Relaxed structures: I-4 ZnGa2Se4(100) on I-42d SiO2(110)

2 cells of ZnGa2Se4(100) on 5 of SiO2(110), with [001] along [3-3-1]; the film is strained by +4.5% and +0.2% in the plane and −2.2% along its normal. The learned potential PET-MAD placed the film on the substrate, for up to three pairs of terminations. DFT then relaxed up to 6 Å on each side of the interface, with the rest of the substrate held and the rest of the film rigid, and the same atoms of each slab alone.

The interface (28 Ga, 110 O, 56 Se, 55 Si and 14 Zn atoms), relaxed in r2SCAN+rVV10:
263
Lattice="4.4754 10.0349 0 -10.3247 5.0174 0 0 0 51.84" pbc="T T F"
O 0.726 2.079 6.63
O -4.573 7.096 6.63
O 0.452 7.096 6.63
O -4.848 12.114 6.63
O 0.177 12.114 6.63
Si -3.119 2.477 7.486
Si -8.419 7.495 7.486
Si -3.394 7.495 7.486
Si 1.631 7.495 7.486
Si -3.669 12.512 7.486
O -7.555 3.944 7.765
O -2.53 3.944 7.765
O -7.83 8.961 7.765
O -2.805 8.961 7.765
O 2.22 8.961 7.765
O -2.291 1.488 8.452
O -7.591 6.505 8.452
O -2.566 6.505 8.452
O 2.459 6.505 8.452
O -2.841 11.522 8.452
Si -7.795 4.988 8.975
Si -2.771 4.988 8.975
Si -8.07 10.005 8.975
Si -3.045 10.005 8.975
Si 1.98 10.005 8.975
O -9.3 4.742 9.507
O -4.275 4.742 9.507
O 0.75 4.742 9.507
O -4.549 9.76 9.507
O 0.476 9.76 9.507
O -6.785 4.736 10.203
O -1.76 4.736 10.203
O -7.06 9.754 10.203
O -2.035 9.754 10.203
O 2.99 9.754 10.203
Si -10.313 5.017 10.729
Si -5.288 5.017 10.729
Si -0.263 5.017 10.729
Si -5.563 10.035 10.729
Si -0.538 10.035 10.729
O 0.188 1.528 11.217
O -5.112 6.546 11.217
O -0.087 6.546 11.217
O -5.386 11.563 11.217
O -0.362 11.563 11.217
O -4.975 4.034 11.968
O 0.05 4.034 11.968
O -5.25 9.051 11.968
O -0.225 9.051 11.968
O -5.524 14.069 11.968
Si -5.162 2.509 12.459
Si -0.137 2.509 12.459
Si -5.437 7.526 12.459
Si -0.412 7.526 12.459
Si -5.712 12.544 12.459
O -1.65 2.238 12.95
O -6.95 7.256 12.95
O -1.925 7.255 12.95
O 3.1 7.255 12.95
O -2.199 12.273 12.95
O -4.162 2.238 13.695
O 0.863 2.238 13.695
O -4.437 7.255 13.695
O 0.588 7.255 13.695
O -4.712 12.273 13.695
Si -2.65 2.509 14.186
Si -7.95 7.526 14.186
Si -2.925 7.526 14.186
Si 2.1 7.526 14.186
Si -3.199 12.544 14.186
O -7.487 4.034 14.677
O -2.462 4.034 14.677
O -7.762 9.051 14.677
O -2.737 9.051 14.677
O 2.288 9.051 14.677
O -2.325 1.525 15.423
O -7.625 6.543 15.423
O -2.6 6.543 15.423
O 2.425 6.542 15.423
O -2.874 11.56 15.423
Si -7.812 5.017 15.913
Si -2.787 5.017 15.913
Si 2.238 5.017 15.913
Si -3.062 10.035 15.913
Si 1.963 10.035 15.913
O -9.325 4.747 16.404
O -4.3 4.747 16.404
O 0.725 4.747 16.404
O -4.574 9.764 16.404
O 0.45 9.764 16.404
O -6.812 4.747 17.15
O -1.787 4.747 17.15
O -7.087 9.764 17.15
O -2.062 9.764 17.15
O 2.963 9.764 17.15
Si 0 0 17.641
Si -5.3 5.017 17.641
Si -0.275 5.017 17.641
Si -5.574 10.035 17.641
Si -0.55 10.035 17.641
O 0.188 1.525 18.132
O -5.112 6.543 18.132
O -0.087 6.542 18.132
O -5.387 11.56 18.132
O -0.362 11.56 18.132
O -4.975 4.034 18.877
O 0.05 4.034 18.877
O -5.25 9.051 18.877
O -0.225 9.051 18.877
O -5.524 14.069 18.877
Si -5.162 2.509 19.368
Si -0.137 2.509 19.368
Si -5.437 7.526 19.368
Si -0.412 7.526 19.368
Si -5.712 12.544 19.368
O -2.252 12.375 19.702
O -1.694 2.378 19.785
O -6.971 7.3 19.806
O -1.901 7.25 19.95
O 3.125 7.266 19.955
O -4.212 2.076 20.586
O 0.867 2.257 20.62
O -4.434 7.27 20.617
O 0.608 7.253 20.601
O -4.718 12.198 20.583
Si -2.725 2.547 21.015
Si -3.217 12.612 20.958
Si -7.922 7.558 21.083
Si -2.928 7.469 21.186
Si 2.095 7.459 21.192
O -7.693 4.12 21.406
O -2.937 4.06 21.515
O -7.714 9.051 21.647
O -2.72 8.982 21.742
O 2.268 8.971 21.759
O -2.682 11.641 22.118
O -2.143 1.583 22.164
O -7.456 6.572 22.274
O -2.673 6.449 22.422
O 2.353 6.441 22.431
Si -7.823 5.067 22.706
Si -2.971 10.2 22.758
Si 2.006 10.17 22.79
Si -2.882 4.908 22.902
Si -7.983 9.929 22.988
O -9.361 5.138 23.22
O 0.452 10.194 23.221
O -4.496 10.184 23.266
O 0.944 4.444 23.625
O -1.645 4.261 23.688
O -6.828 4.506 23.82
O -4.212 4.833 23.828
O -1.98 10.147 24.044
O -6.825 9.674 24.121
O 2.963 10.054 24.092
O -0.65 12.488 24.087
Si -0.562 10.904 24.252
Si -0.031 0.617 24.395
Si -0.302 3.873 24.495
Si -5.445 4.01 24.524
O -0.102 2.229 24.573
Si -5.384 10.235 24.607
O -5.417 11.578 25.436
Se 1.609 7.034 25.669
O -0.467 4.521 25.943
Se -4.014 8.765 25.951
O -5.666 4.144 26.094
Se 0.123 10.12 26.254
Se -5.242 14.6 26.303
Ga -6.591 12.512 26.546
Zn -7.209 3.96 27.131
Ga 0.223 5.775 27.069
Ga -1.947 9.748 27.396
Ga -5.271 8.754 27.95
Zn 1.724 10.882 28.003
Se -1.118 7.737 28.455
Se -3.209 3.099 28.611
Se -6.216 10.719 28.63
Se -2.589 11.813 28.591
Se 0.618 4.078 28.75
Se -8.214 5.578 28.811
Se -4.752 6.617 28.773
Se 2.776 8.974 28.842
Ga -0.668 12.413 30.009
Ga -1.32 3.585 30.1
Ga -5.724 14.893 30.074
Zn -2.745 7.244 30.154
Zn -7.945 9.909 30.198
Ga -6.502 6.095 30.34
Se 0.135 10.479 31.284
Se 1.605 6.876 31.399
Se -3.509 9.281 31.364
Se -4.974 12.953 31.363
Se -0.486 1.76 31.477
Se -5.593 4.213 31.562
Se -2.116 5.354 31.57
Se -7.299 7.979 31.623
Ga -0.193 6.133 32.816
Ga -5.356 8.642 32.816
Ga -1.653 9.873 32.813
Zn 2.048 11.107 32.82
Ga -6.815 12.382 32.813
Zn -3.114 13.616 32.82
Se -3.183 3.06 34.089
Se 0.53 4.168 34.055
Se -8.345 5.569 34.089
Se -4.632 6.677 34.055
Se -0.82 8.047 34.201
Se 2.708 9.177 34.233
Se -5.982 10.556 34.201
Se -2.454 11.685 34.233
Ga -1.309 3.601 35.517
Ga -6.471 6.11 35.517
Zn -2.771 7.344 35.524
Zn -7.933 9.853 35.524
Ga -0.537 12.405 35.52
Ga -5.699 14.914 35.52
Se 1.636 6.823 36.793
Se -3.526 9.332 36.793
Se 0.187 10.44 36.76
Se -4.976 12.948 36.76
Se -0.476 1.776 36.906
Se -5.639 4.284 36.906
Se -2.111 5.413 36.938
Se -7.273 7.922 36.938
Ga -0.193 6.133 38.225
Ga -5.356 8.642 38.225
Ga -1.653 9.873 38.222
Zn 2.048 11.107 38.229
Ga -6.815 12.382 38.222
Zn -3.114 13.616 38.229
Se -3.183 3.06 39.498
Se 0.53 4.168 39.464
Se -8.345 5.569 39.498
Se -4.632 6.677 39.464
Se -0.829 8.031 39.615
Se 2.724 9.194 39.64
Se -5.992 10.54 39.615
Se -2.438 11.703 39.64
Ga -1.3 3.573 40.928
Ga -6.462 6.082 40.928
Zn -2.792 7.286 40.926
Zn -7.954 9.795 40.926
Ga -0.513 12.424 40.94
Ga -5.676 14.932 40.94
Se 1.746 6.778 42.205
Se -3.417 9.287 42.205
Se 0.105 10.461 42.188
Se -5.057 12.969 42.188
Se -0.479 1.774 42.349
Se -5.642 4.283 42.349
Se -2.098 5.378 42.389
Se -7.26 7.886 42.389
Ga -0.323 6.702 43.294
Ga -5.485 9.211 43.294
Zn 2.179 10.529 43.382
Zn -2.984 13.037 43.382
Ga -1.653 9.957 43.863
Ga -6.815 12.466 43.863
Se -0.97 8.001 45.072
Se -6.133 10.509 45.072
Se 2.865 9.245 45.182
Se -2.297 11.754 45.182

The strained slab of I-4 ZnGa2Se4(100) alone (28 Ga, 56 Se and 14 Zn atoms), relaxed in r2SCAN+rVV10:
98
Lattice="4.4754 10.0349 0 -10.3247 5.0174 0 0 0 33.6" pbc="T T F"
Se 0.186 10.56 7.123
Se -4.977 13.07 7.124
Se 1.643 6.714 7.235
Se -3.519 9.224 7.234
Ga -1.599 9.935 8.446
Ga -6.762 12.443 8.447
Zn 1.556 10.826 8.974
Zn -3.607 13.336 8.974
Ga 0.281 6.43 9.057
Ga -4.881 8.939 9.057
Se -3.18 3.05 9.948
Se 0.479 4.191 9.913
Se -8.342 5.559 9.949
Se -4.683 6.7 9.912
Se -0.939 8.117 10.113
Se 2.771 9.114 10.123
Se -6.1 10.625 10.114
Se -2.39 11.623 10.123
Ga -1.339 3.601 11.409
Ga -6.501 6.11 11.409
Zn -2.801 7.266 11.445
Zn -7.964 9.775 11.445
Ga -0.551 12.463 11.406
Ga -5.714 14.971 11.407
Se 1.632 6.792 12.684
Se -3.53 9.301 12.684
Se 0.175 10.491 12.656
Se -4.987 13 12.656
Se -0.478 1.805 12.808
Se -5.64 4.314 12.807
Se -2.125 5.385 12.859
Se -7.287 7.894 12.859
Ga -0.198 6.139 14.116
Ga -5.36 8.648 14.116
Ga -1.657 9.878 14.113
Zn 2.044 11.113 14.12
Ga -6.819 12.387 14.113
Zn -3.119 13.621 14.12
Se -3.187 3.065 15.389
Se 0.526 4.173 15.356
Se -8.349 5.574 15.389
Se -4.636 6.682 15.356
Se -0.824 8.053 15.502
Se 2.704 9.182 15.534
Se -5.986 10.561 15.502
Se -2.458 11.691 15.534
Ga -1.313 3.606 16.818
Ga -6.476 6.115 16.818
Zn -2.775 7.35 16.825
Zn -7.938 9.858 16.825
Ga -0.541 12.411 16.821
Ga -5.703 14.919 16.821
Se 1.632 6.828 18.094
Se -3.53 9.337 18.094
Se 0.183 10.445 18.06
Se -4.98 12.954 18.06
Se -0.481 1.781 18.206
Se -5.643 4.29 18.206
Se -2.115 5.419 18.238
Se -7.277 7.928 18.238
Ga -0.198 6.139 19.525
Ga -5.36 8.648 19.525
Ga -1.657 9.878 19.523
Zn 2.044 11.113 19.529
Ga -6.819 12.387 19.523
Zn -3.119 13.621 19.529
Se -3.187 3.065 20.798
Se 0.526 4.173 20.765
Se -8.349 5.574 20.798
Se -4.636 6.682 20.765
Se -0.833 8.036 20.916
Se 2.72 9.2 20.94
Se -5.996 10.545 20.916
Se -2.442 11.708 20.94
Ga -1.304 3.578 22.228
Ga -6.466 6.087 22.228
Zn -2.796 7.291 22.227
Zn -7.958 9.8 22.227
Ga -0.517 12.429 22.241
Ga -5.68 14.938 22.241
Se 1.742 6.784 23.505
Se -3.421 9.292 23.505
Se 0.101 10.466 23.488
Se -5.061 12.975 23.488
Se -0.483 1.779 23.65
Se -5.646 4.288 23.65
Se -2.102 5.383 23.689
Se -7.264 7.892 23.689
Ga -0.327 6.707 24.595
Ga -5.49 9.216 24.595
Zn 2.174 10.534 24.682
Zn -2.988 13.043 24.682
Ga -1.657 9.963 25.164
Ga -6.819 12.471 25.164
Se -0.975 8.006 26.373
Se -6.137 10.515 26.373
Se 2.861 9.25 26.483
Se -2.302 11.759 26.483
